Relaxed structures from a DFT study of P substituting for Co at the Σ9 (221)[1-10] symmetric tilt grain boundary in fluorite CoSi2

They can include metastable forms and reference structures, such as a clean host or a free molecule. Learned potentials proposed many of the starting structures, and made any amorphous part.

A periodic cell (Co83PSi168), relaxed in r2SCAN with the first 42 atoms held:
252
Lattice="11.276 0 0 0 11.276 0 0 0 24.9794" pbc="T T T"
Si 0.94 6.16 0.242
Si 4.698 6.16 0.242
Si 8.457 6.16 0.242
Co 2.819 4.987 0.597
Co 6.578 4.987 0.597
Co 10.336 4.987 0.597
Si 0.94 3.656 0.816
Si 4.698 3.656 0.816
Si 8.457 3.656 0.816
Si 2.819 9.243 1.074
Si 6.578 9.243 1.074
Si 10.336 9.243 1.074
Co 0.94 8.095 1.354
Co 4.698 8.095 1.354
Co 8.457 8.095 1.354
Si 2.819 6.859 1.876
Si 6.578 6.859 1.876
Si 10.336 6.859 1.876
Si 0.94 1.265 1.994
Si 4.698 1.265 1.994
Si 8.457 1.265 1.994
Si 0.94 6.903 22.986
Si 4.698 6.903 22.986
Si 8.457 6.903 22.986
Si 2.819 1.221 23.104
Si 6.578 1.221 23.104
Si 10.336 1.221 23.104
Co 0.94 2.457 23.626
Co 4.698 2.457 23.626
Co 8.457 2.457 23.626
Si 2.819 3.605 23.905
Si 6.578 3.605 23.905
Si 10.336 3.605 23.905
Si 0.94 9.294 24.164
Si 4.698 9.294 24.164
Si 8.457 9.294 24.164
Co 2.819 10.625 24.382
Co 6.578 10.625 24.382
Co 10.336 10.625 24.382
Si 0.94 0.522 24.738
Si 4.698 0.522 24.738
Si 8.457 0.522 24.738
Co 2.821 0.005 2.1
Co 6.579 0.002 2.109
Co 10.336 0.005 2.1
Si 2.82 4.388 2.747
Si 6.579 4.388 2.747
Si 10.336 4.389 2.747
Si 0.941 9.987 2.712
Si 4.699 9.985 2.716
Si 8.458 9.985 2.717
Co 0.941 3.139 3.112
Co 4.7 3.138 3.108
Co 8.457 3.139 3.109
Si 2.822 1.873 3.571
Si 6.579 1.872 3.573
Si 10.336 1.873 3.571
Si 0.941 7.506 3.6
Si 4.699 7.508 3.612
Si 8.458 7.508 3.612
Co 2.822 6.274 4.069
Co 6.579 6.276 4.072
Co 10.336 6.275 4.069
Si 2.82 10.67 4.406
Si 6.58 10.666 4.416
Si 10.341 10.67 4.406
Si 0.941 5.009 4.486
Si 4.703 5.009 4.49
Si 8.456 5.009 4.49
Co 0.943 9.417 4.875
Co 4.697 9.418 4.887
Co 8.465 9.419 4.888
Si 0.943 2.529 5.347
Si 4.707 2.53 5.349
Si 8.455 2.53 5.349
Si 2.824 8.163 5.383
Si 6.581 8.166 5.38
Si 10.339 8.164 5.384
Co 2.825 1.265 5.763
Co 6.582 1.266 5.767
Co 10.339 1.265 5.764
Si 0.945 0.012 6.216
Si 4.705 0.012 6.224
Si 8.46 0.013 6.225
Si 2.844 5.644 6.241
Si 10.32 5.645 6.243
Si 6.582 5.653 6.267
Co 0.945 4.393 6.728
Co 4.707 4.39 6.719
Co 8.46 4.39 6.72
Si 2.85 3.118 7.107
Si 6.585 3.124 7.133
Si 10.318 3.118 7.109
Si 0.946 8.817 7.08
Si 4.699 8.788 7.104
Si 8.469 8.788 7.105
Co 2.805 7.512 7.616
Co 6.585 7.538 7.595
Co 10.364 7.513 7.617
Si 0.947 6.316 7.883
Si 2.829 0.663 7.997
Si 6.586 0.656 7.998
Si 10.344 0.663 7.998
Si 4.723 6.277 8.037
Si 8.449 6.278 8.037
Co 0.95 10.667 8.422
Co 4.703 10.674 8.427
Co 8.471 10.675 8.428
Si 0.948 3.633 8.785
Si 4.725 3.784 8.902
Si 8.447 3.784 8.903
Si 2.832 9.448 8.874
Si 6.588 9.439 8.886
Si 10.343 9.449 8.874
Co 6.586 2.527 9.393
Co 2.804 2.562 9.399
Co 10.369 2.562 9.4
Si 4.697 1.283 9.749
Si 8.474 1.284 9.75
Si 0.948 1.25 9.761
Si 2.893 6.992 9.763
Si 6.587 6.961 9.771
Si 10.281 6.992 9.763
Co 4.687 5.696 10.309
Co 8.486 5.696 10.308
Si 2.903 4.384 10.55
Si 6.586 4.439 10.498
Si 10.269 4.384 10.552
Si 0.95 10.1 10.61
Si 4.709 10.064 10.625
Si 8.468 10.063 10.626
P 0.95 5.609 10.829
Co 2.823 8.813 11.134
Co 10.354 8.813 11.135
Co 6.588 8.844 11.161
Si 4.728 7.679 11.446
Si 8.448 7.679 11.446
Si 0.95 7.834 11.575
Si 2.821 1.978 11.703
Si 6.587 2.007 11.69
Si 10.354 1.978 11.704
Co 0.949 0.663 11.908
Co 4.703 0.665 11.894
Co 8.47 0.664 11.895
Si 2.833 10.754 12.261
Si 6.586 10.779 12.265
Si 10.34 10.755 12.261
Si 2.884 5.036 12.807
Si 10.295 5.035 12.809
Si 6.59 5.058 12.757
Co 0.951 6.231 13.024
Co 4.722 6.26 13.105
Co 8.456 6.259 13.105
Si 2.851 7.572 13.315
Si 6.589 7.59 13.307
Si 10.326 7.571 13.315
Si 0.951 2.008 13.609
Si 4.712 2.003 13.598
Si 8.466 2.003 13.598
Co 2.835 3.137 13.923
Co 6.589 3.143 13.893
Co 10.343 3.136 13.924
Si 0.95 4.384 14.386
Si 4.725 4.382 14.399
Si 8.452 4.381 14.4
Si 2.83 9.977 14.485
Si 6.589 9.967 14.478
Si 10.348 9.977 14.484
Co 0.951 11.234 14.604
Co 4.714 11.23 14.589
Co 8.463 11.23 14.59
Si 2.832 1.242 15.235
Si 10.345 1.242 15.236
Si 6.588 1.25 15.227
Si 0.951 6.848 15.235
Si 4.716 6.861 15.258
Si 8.462 6.861 15.258
Co 2.824 8.099 15.589
Co 6.588 8.109 15.607
Co 10.352 8.1 15.59
Si 2.831 3.753 16.148
Si 6.588 3.751 16.141
Si 10.344 3.753 16.148
Si 0.949 9.37 16.07
Si 4.705 9.372 16.068
Si 8.469 9.372 16.068
Co 0.949 4.987 16.575
Co 4.707 4.989 16.585
Co 8.467 4.989 16.585
Si 0.949 0.584 16.915
Si 4.709 0.582 16.91
Si 8.465 0.582 16.91
Si 2.827 6.249 17.004
Si 10.346 6.249 17.004
Si 6.586 6.251 17.011
Co 2.829 1.83 17.396
Co 6.586 1.83 17.391
Co 10.342 1.83 17.397
Si 2.825 8.724 17.842
Si 6.585 8.728 17.85
Si 10.345 8.725 17.842
Si 0.947 3.096 17.891
Si 4.706 3.095 17.893
Si 8.464 3.095 17.893
Co 0.946 9.989 18.256
Co 4.702 9.99 18.255
Co 8.466 9.99 18.255
Si 2.823 11.24 18.726
Si 6.583 11.24 18.724
Si 10.342 11.24 18.726
Si 0.946 5.628 18.765
Si 4.705 5.63 18.773
Si 8.462 5.63 18.773
Co 2.825 6.881 19.222
Co 6.583 6.883 19.227
Co 10.342 6.881 19.222
Si 2.824 2.501 19.604
Si 6.582 2.5 19.601
Si 10.34 2.501 19.604
Si 0.944 8.146 19.632
Si 4.702 8.147 19.633
Si 8.462 8.147 19.632
Co 0.944 3.762 20.101
Co 4.704 3.761 20.103
Co 8.459 3.762 20.102
Si 0.943 10.628 20.477
Si 4.701 10.629 20.477
Si 8.46 10.629 20.477
Si 2.822 5.012 20.575
Si 6.581 5.013 20.577
Si 10.34 5.012 20.574
Co 2.82 0.616 20.912
Co 6.58 0.615 20.911
Co 10.339 0.616 20.913
Si 0.941 1.849 21.368
Si 4.699 1.848 21.369
Si 8.458 1.848 21.369
Si 2.821 7.504 21.406
Si 6.58 7.505 21.409
Si 10.339 7.504 21.406
Co 0.941 8.77 21.872
Co 4.699 8.77 21.872
Co 8.459 8.77 21.872
Si 2.819 10.012 22.237
Si 6.578 10.012 22.237
Si 10.337 10.012 22.237
Si 0.941 4.343 22.266
Si 4.699 4.342 22.267
Si 8.458 4.342 22.267
Co 2.82 5.64 22.876
Co 6.578 5.64 22.881
Co 10.337 5.64 22.876

A slab (Co83PSi168), relaxed in r2SCAN with the first 42 atoms held:
252
Lattice="11.276 0 0 0 11.276 0 0 0 37.57" pbc="T T F"
Si 0.838 6.887 16.794
Si 4.597 6.887 16.794
Si 8.356 6.887 16.794
Si 2.748 1.218 16.913
Si 6.507 1.218 16.913
Si 10.266 1.218 16.913
Co 0.875 2.453 17.428
Co 4.633 2.453 17.428
Co 8.392 2.453 17.428
Si 2.754 3.601 17.701
Si 6.513 3.601 17.701
Si 10.271 3.601 17.701
Si 0.875 9.292 17.97
Si 4.634 9.292 17.97
Si 8.392 9.292 17.97
Co 2.731 10.625 18.199
Co 6.49 10.625 18.199
Co 10.249 10.625 18.199
Si 0.838 0.519 18.541
Si 4.596 0.519 18.541
Si 8.355 0.519 18.541
Si 1.045 6.157 19.025
Si 4.804 6.157 19.025
Si 8.562 6.157 19.025
Co 2.91 4.987 19.367
Co 6.669 4.987 19.367
Co 10.427 4.987 19.367
Si 1.008 3.654 19.596
Si 4.766 3.654 19.596
Si 8.525 3.654 19.596
Si 2.888 9.239 19.865
Si 6.646 9.239 19.865
Si 10.405 9.239 19.865
Co 1.008 8.091 20.138
Co 4.767 8.091 20.138
Co 8.525 8.091 20.138
Si 2.893 6.856 20.653
Si 6.652 6.856 20.653
Si 10.41 6.856 20.653
Si 1.044 1.249 20.772
Si 4.803 1.249 20.772
Si 8.562 1.249 20.772
Si 2.747 5.023 6.49
Si 6.506 5.023 6.49
Si 10.265 5.023 6.49
Co 0.867 6.326 6.802
Co 4.626 6.327 6.802
Co 8.385 6.326 6.802
Si 2.747 7.513 7.315
Si 6.506 7.514 7.315
Si 10.264 7.514 7.315
Si 0.867 1.931 7.372
Si 4.626 1.931 7.372
Si 8.384 1.931 7.372
Co 2.746 3.148 7.7
Co 6.504 3.148 7.7
Co 10.263 3.148 7.7
Si 0.866 4.424 8.097
Si 4.625 4.424 8.097
Si 8.384 4.424 8.097
Si 2.746 10.044 8.155
Si 6.504 10.044 8.155
Si 10.263 10.044 8.155
Co 0.866 11.247 8.525
Co 4.625 11.247 8.525
Co 8.383 11.247 8.526
Si 2.745 1.25 8.992
Si 6.504 1.25 8.992
Si 10.263 1.249 8.992
Si 0.868 6.907 9.006
Si 4.627 6.907 9.006
Si 8.386 6.907 9.006
Co 2.747 8.147 9.486
Co 6.506 8.147 9.486
Co 10.265 8.147 9.486
Si 2.745 3.777 9.893
Si 6.504 3.777 9.893
Si 10.262 3.777 9.893
Si 0.867 9.398 9.897
Si 4.625 9.398 9.897
Si 8.384 9.398 9.897
Co 0.865 5.03 10.329
Co 4.624 5.03 10.329
Co 8.383 5.03 10.329
Si 0.863 0.619 10.739
Si 4.622 0.619 10.74
Si 8.381 0.619 10.74
Si 2.743 6.264 10.802
Si 6.502 6.263 10.802
Si 10.261 6.264 10.802
Co 2.741 1.879 11.197
Co 6.5 1.879 11.197
Co 10.259 1.879 11.197
Si 0.861 3.137 11.652
Si 4.62 3.137 11.652
Si 8.378 3.137 11.652
Si 2.74 8.769 11.697
Si 6.499 8.77 11.697
Si 10.258 8.769 11.697
Co 0.861 10.028 12.104
Co 4.62 10.028 12.104
Co 8.379 10.028 12.104
Si 2.74 0.001 12.517
Si 6.499 0.001 12.517
Si 10.258 0.001 12.517
Si 0.86 5.641 12.553
Si 4.619 5.641 12.553
Si 8.377 5.641 12.553
Co 2.738 6.886 13.025
Co 6.497 6.886 13.025
Co 10.255 6.886 13.025
Si 2.738 2.519 13.409
Si 6.496 2.519 13.409
Si 10.255 2.519 13.409
Si 0.857 8.155 13.439
Si 4.616 8.155 13.439
Si 8.374 8.155 13.439
Co 0.857 3.772 13.885
Co 4.615 3.772 13.885
Co 8.373 3.772 13.885
Si 0.859 10.637 14.316
Si 4.617 10.637 14.316
Si 8.376 10.637 14.316
Si 2.734 5.017 14.365
Si 6.492 5.017 14.365
Si 10.251 5.017 14.365
Co 2.738 0.627 14.717
Co 6.497 0.627 14.717
Co 10.255 0.627 14.717
Si 0.858 1.861 15.166
Si 4.617 1.861 15.167
Si 8.375 1.861 15.167
Si 2.726 7.503 15.214
Si 6.485 7.503 15.214
Si 10.244 7.503 15.214
Co 0.851 8.762 15.685
Co 4.61 8.762 15.686
Co 8.369 8.762 15.686
Si 2.732 10.016 16.049
Si 6.491 10.015 16.049
Si 10.25 10.016 16.049
Si 0.854 4.339 16.06
Si 4.613 4.339 16.06
Si 8.372 4.339 16.059
Co 2.722 5.629 16.667
Co 6.481 5.629 16.668
Co 10.239 5.628 16.667
Co 2.921 11.267 20.892
Co 6.679 11.266 20.896
Co 10.438 11.267 20.893
Si 2.91 4.38 21.52
Si 6.668 4.379 21.518
Si 10.426 4.38 21.52
Si 1.031 9.976 21.51
Si 4.788 9.978 21.505
Si 8.55 9.977 21.505
Co 1.033 3.129 21.88
Co 4.792 3.126 21.88
Co 8.549 3.126 21.88
Si 2.917 1.865 22.347
Si 6.677 1.866 22.347
Si 10.437 1.865 22.348
Si 1.026 7.502 22.401
Si 4.785 7.497 22.398
Si 8.544 7.497 22.399
Co 2.907 6.266 22.851
Co 6.666 6.262 22.85
Co 10.425 6.267 22.851
Si 2.913 10.656 23.201
Si 6.673 10.65 23.197
Si 10.432 10.655 23.201
Si 1.03 5.001 23.259
Si 4.786 4.999 23.255
Si 8.549 4.999 23.256
Co 1.036 9.41 23.689
Co 4.793 9.406 23.678
Co 8.554 9.406 23.678
Si 1.038 2.522 24.131
Si 4.792 2.517 24.128
Si 8.561 2.517 24.128
Si 2.914 8.153 24.169
Si 6.673 8.153 24.158
Si 10.433 8.154 24.169
Co 6.677 1.245 24.531
Co 2.915 1.251 24.532
Co 10.438 1.25 24.532
Si 4.794 0 25.007
Si 8.559 0 25.007
Si 1.04 11.273 25.034
Si 2.915 5.645 25.056
Si 6.676 5.636 25.054
Si 10.438 5.645 25.056
Co 1.039 4.392 25.471
Co 4.791 4.389 25.468
Co 8.565 4.388 25.469
Si 6.679 3.134 25.845
Si 2.918 3.124 25.891
Si 10.44 3.124 25.891
Si 1.041 8.785 25.923
Si 4.801 8.767 25.906
Si 8.558 8.767 25.907
Co 2.921 7.521 26.385
Co 6.68 7.513 26.373
Co 10.439 7.521 26.385
Si 2.926 0.625 26.741
Si 10.435 0.624 26.742
Si 6.681 0.62 26.755
Si 1.042 6.262 26.837
Si 4.798 6.255 26.836
Si 8.562 6.255 26.837
Co 4.795 10.656 27.227
Co 8.569 10.656 27.227
Co 1.044 10.673 27.273
Si 1.043 3.77 27.679
Si 4.781 3.765 27.686
Si 8.581 3.765 27.685
Si 2.925 9.402 27.696
Si 6.683 9.407 27.674
Si 10.441 9.402 27.695
Co 6.682 2.524 28.033
Co 2.903 2.477 28.105
Co 10.462 2.476 28.104
Si 1.045 1.273 28.506
Si 4.821 1.264 28.531
Si 8.546 1.264 28.53
Si 2.922 6.913 28.602
Si 6.682 6.877 28.581
Si 10.442 6.912 28.602
Co 1.045 5.604 29.046
Co 4.789 5.622 29.052
Co 8.576 5.621 29.054
Si 6.683 4.396 29.413
Si 1.044 10.061 29.444
Si 4.821 10.065 29.436
Si 8.544 10.064 29.436
Si 2.917 4.391 29.465
Si 10.452 4.39 29.464
Co 2.885 8.843 29.934
Co 6.683 8.775 29.865
Co 10.481 8.842 29.933
Si 6.684 1.881 30.208
Si 1.047 7.526 30.186
Si 4.788 7.584 30.214
Si 8.581 7.584 30.215
Si 3.085 2.016 30.312
Si 10.281 2.014 30.312
Co 4.823 0.693 30.74
Co 8.544 0.693 30.739
P 1.047 0.794 30.967
Si 6.684 10.684 31.05
Si 3.087 10.648 31.203
Si 10.281 10.648 31.201

A slab (Co83PSi168), relaxed in r2SCAN with the first 42 atoms held:
252
Lattice="11.276 0 0 0 11.276 0 0 0 37.57" pbc="T T F"
Si 0.838 6.887 16.794
Si 4.597 6.887 16.794
Si 8.356 6.887 16.794
Si 2.748 1.218 16.913
Si 6.507 1.218 16.913
Si 10.266 1.218 16.913
Co 0.875 2.453 17.428
Co 4.633 2.453 17.428
Co 8.392 2.453 17.428
Si 2.754 3.601 17.701
Si 6.513 3.601 17.701
Si 10.271 3.601 17.701
Si 0.875 9.292 17.97
Si 4.634 9.292 17.97
Si 8.392 9.292 17.97
Co 2.731 10.625 18.199
Co 6.49 10.625 18.199
Co 10.249 10.625 18.199
Si 0.838 0.519 18.541
Si 4.596 0.519 18.541
Si 8.355 0.519 18.541
Si 1.045 6.157 19.025
Si 4.804 6.157 19.025
Si 8.562 6.157 19.025
Co 2.91 4.987 19.367
Co 6.669 4.987 19.367
Co 10.427 4.987 19.367
Si 1.008 3.654 19.596
Si 4.766 3.654 19.596
Si 8.525 3.654 19.596
Si 2.888 9.239 19.865
Si 6.646 9.239 19.865
Si 10.405 9.239 19.865
Co 1.008 8.091 20.138
Co 4.767 8.091 20.138
Co 8.525 8.091 20.138
Si 2.893 6.856 20.653
Si 6.652 6.856 20.653
Si 10.41 6.856 20.653
Si 1.044 1.249 20.772
Si 4.803 1.249 20.772
Si 8.562 1.249 20.772
Si 2.747 5.027 6.49
Si 6.506 5.027 6.49
Si 10.264 5.027 6.49
Co 0.867 6.331 6.802
Co 4.626 6.331 6.802
Co 8.384 6.331 6.802
Si 2.747 7.518 7.315
Si 6.505 7.518 7.315
Si 10.264 7.518 7.315
Si 0.867 1.935 7.373
Si 4.625 1.935 7.373
Si 8.384 1.935 7.373
Co 2.745 3.153 7.701
Co 6.504 3.153 7.701
Co 10.263 3.153 7.701
Si 0.866 4.428 8.097
Si 4.625 4.428 8.097
Si 8.383 4.428 8.097
Si 2.745 10.048 8.155
Si 6.504 10.048 8.155
Si 10.263 10.048 8.155
Co 0.866 11.251 8.526
Co 4.624 11.251 8.526
Co 8.383 11.251 8.526
Si 2.745 1.253 8.992
Si 6.504 1.253 8.992
Si 10.262 1.253 8.992
Si 0.868 6.911 9.006
Si 4.627 6.911 9.006
Si 8.385 6.911 9.006
Co 2.747 8.15 9.486
Co 6.506 8.15 9.487
Co 10.264 8.15 9.487
Si 2.745 3.78 9.894
Si 6.504 3.78 9.894
Si 10.262 3.78 9.894
Si 0.866 9.401 9.897
Si 4.625 9.401 9.897
Si 8.384 9.401 9.897
Co 0.865 5.034 10.329
Co 4.624 5.034 10.329
Co 8.382 5.034 10.329
Si 0.863 0.622 10.74
Si 4.622 0.622 10.74
Si 8.38 0.622 10.74
Si 2.743 6.267 10.802
Si 6.502 6.267 10.802
Si 10.26 6.267 10.802
Co 2.741 1.883 11.197
Co 6.5 1.883 11.197
Co 10.259 1.883 11.197
Si 0.861 3.14 11.651
Si 4.62 3.14 11.651
Si 8.378 3.14 11.651
Si 2.74 8.772 11.697
Si 6.499 8.772 11.697
Si 10.257 8.772 11.697
Co 0.861 10.031 12.104
Co 4.62 10.031 12.105
Co 8.379 10.031 12.105
Si 2.74 0.004 12.516
Si 6.499 0.004 12.517
Si 10.258 0.004 12.516
Si 0.86 5.643 12.553
Si 4.619 5.643 12.553
Si 8.377 5.643 12.553
Co 2.738 6.888 13.025
Co 6.497 6.889 13.025
Co 10.255 6.889 13.025
Si 2.738 2.521 13.409
Si 6.496 2.521 13.41
Si 10.255 2.521 13.41
Si 0.857 8.157 13.439
Si 4.616 8.157 13.439
Si 8.374 8.157 13.439
Co 0.856 3.773 13.885
Co 4.615 3.773 13.885
Co 8.374 3.773 13.885
Si 0.859 10.639 14.316
Si 4.617 10.639 14.316
Si 8.376 10.639 14.316
Si 2.734 5.019 14.365
Si 6.492 5.019 14.364
Si 10.251 5.019 14.364
Co 2.738 0.629 14.716
Co 6.496 0.628 14.717
Co 10.255 0.628 14.717
Si 0.858 1.862 15.166
Si 4.616 1.862 15.166
Si 8.375 1.862 15.167
Si 2.727 7.504 15.214
Si 6.485 7.504 15.214
Si 10.244 7.504 15.214
Co 0.852 8.763 15.686
Co 4.61 8.763 15.686
Co 8.369 8.763 15.686
Si 2.732 10.017 16.048
Si 6.491 10.017 16.048
Si 10.25 10.017 16.049
Si 0.854 4.34 16.06
Si 4.613 4.34 16.06
Si 8.372 4.34 16.06
Co 2.722 5.629 16.667
Co 6.481 5.629 16.667
Co 10.239 5.629 16.667
Co 2.922 11.274 20.876
Co 6.681 11.269 20.897
Co 10.438 11.269 20.898
Si 2.909 4.378 21.518
Si 6.672 4.379 21.52
Si 10.423 4.38 21.521
Si 1.031 9.981 21.498
Si 4.79 9.981 21.498
Si 8.549 9.977 21.509
Co 1.029 3.127 21.878
Co 4.796 3.127 21.877
Co 8.55 3.122 21.887
Si 2.918 1.869 22.339
Si 6.678 1.863 22.359
Si 10.435 1.864 22.36
Si 1.025 7.496 22.396
Si 4.788 7.496 22.396
Si 8.544 7.5 22.4
Co 2.908 6.264 22.849
Co 6.671 6.263 22.857
Co 10.42 6.264 22.858
Si 2.914 10.654 23.182
Si 6.675 10.657 23.201
Si 10.43 10.658 23.202
Si 1.028 4.997 23.258
Si 4.79 4.997 23.257
Si 8.547 4.991 23.266
Co 1.034 9.411 23.664
Co 4.796 9.41 23.663
Co 8.553 9.408 23.687
Si 1.035 2.521 24.127
Si 4.799 2.52 24.126
Si 8.554 2.513 24.139
Si 2.914 8.157 24.153
Si 6.67 8.155 24.16
Si 10.435 8.155 24.161
Co 2.917 1.249 24.515
Co 6.672 1.246 24.553
Co 10.437 1.248 24.554
Si 1.043 0 25.009
Si 8.555 0.001 25.024
Si 2.916 5.644 25.046
Si 4.791 11.275 25.008
Si 6.678 5.634 25.058
Si 10.431 5.635 25.059
Co 1.035 4.388 25.471
Co 4.799 4.387 25.469
Co 8.555 4.376 25.488
Si 2.918 3.129 25.847
Si 6.674 3.119 25.902
Si 10.438 3.119 25.905
Si 1.032 8.775 25.876
Si 4.803 8.774 25.875
Si 8.555 8.774 25.917
Co 2.918 7.528 26.368
Co 6.678 7.52 26.386
Co 10.435 7.521 26.387
Si 2.92 0.638 26.723
Si 6.67 0.622 26.778
Si 10.446 0.623 26.779
Si 8.558 6.246 26.841
Si 1.037 6.258 26.811
Si 4.801 6.257 26.809
Co 1.058 10.649 27.226
Co 4.784 10.647 27.225
Co 8.559 10.661 27.248
Si 8.559 3.736 27.703
Si 1.048 3.796 27.692
Si 4.793 3.795 27.691
Si 2.921 9.4 27.677
Si 6.689 9.413 27.677
Si 10.431 9.413 27.678
Co 2.922 2.521 28.047
Co 6.658 2.499 28.136
Co 10.462 2.501 28.139
Si 1.077 1.259 28.54
Si 4.768 1.258 28.539
Si 2.922 6.915 28.531
Si 8.561 1.265 28.552
Si 6.704 6.862 28.584
Si 10.415 6.863 28.585
Co 8.56 5.593 29.048
Co 1.071 5.686 29.053
Co 4.773 5.684 29.051
Si 2.922 4.396 29.437
Si 6.637 4.425 29.396
Si 10.484 4.426 29.399
Si 1.054 10.013 29.384
Si 4.791 10.012 29.383
Si 8.56 9.995 29.464
Co 6.612 8.749 29.886
Co 10.508 8.75 29.887
Si 2.923 2.024 30.241
Si 8.562 7.57 30.223
Si 6.568 1.75 30.289
Si 10.553 1.75 30.292
Si 1.188 7.604 30.28
Si 4.655 7.603 30.279
Co 1.231 0.554 30.719
Co 4.613 0.552 30.717
Co 8.56 0.633 30.711
Si 2.922 10.253 30.998
Si 6.646 10.678 31.053
Si 10.475 10.678 31.054
P 2.923 8.114 31.76
